Relaxed structures from a DFT study of the gas-phase ligand exchange ZrF4 + Al(CH3)2Cl → ZrClF3 + Al(CH3)2F

They can include metastable forms and fragments. Learned potentials proposed many of the starting structures.

The products' complex (1 Al, 2 C, 1 Cl, 4 F, 6 H and 1 Zr atoms, singlet), relaxed in ωB97X-D3(BJ):
15
pbc="F F F"
Zr -2.198 0.485 -1
F -0.853 0.949 0.58
F -0.347 -0.503 -1.258
F -2.405 0.331 -2.873
F -2.861 2.244 -0.807
Al 0.625 -0.08 0.246
C 2.096 1.072 -0.265
H 2.906 0.502 -0.75
H 2.538 1.575 0.612
H 1.784 1.861 -0.97
C 0.595 -1.61 1.433
H -0.415 -2.048 1.511
H 1.272 -2.409 1.084
H 0.915 -1.341 2.454
Cl -3.653 -1.027 0.003

An intermediate (1 Al, 2 C, 1 Cl, 4 F, 6 H and 1 Zr atoms, singlet), relaxed in ωB97X-D3(BJ):
15
pbc="F F F"
Zr 0.559 -2.545 0.086
F 2.44 -2.656 -0.07
F 0.579 -0.655 -0.94
F 0.232 -3.854 1.421
F -0.363 -3.309 -1.376
Al -0.156 0.712 -0.019
C -1.885 1.146 -0.778
H -2.498 1.731 -0.072
H -2.459 0.242 -1.042
H -1.783 1.751 -1.695
C 1.246 1.892 0.608
H 0.891 2.54 1.428
H 1.604 2.556 -0.197
H 2.118 1.332 0.986
Cl -0.524 -0.881 1.659
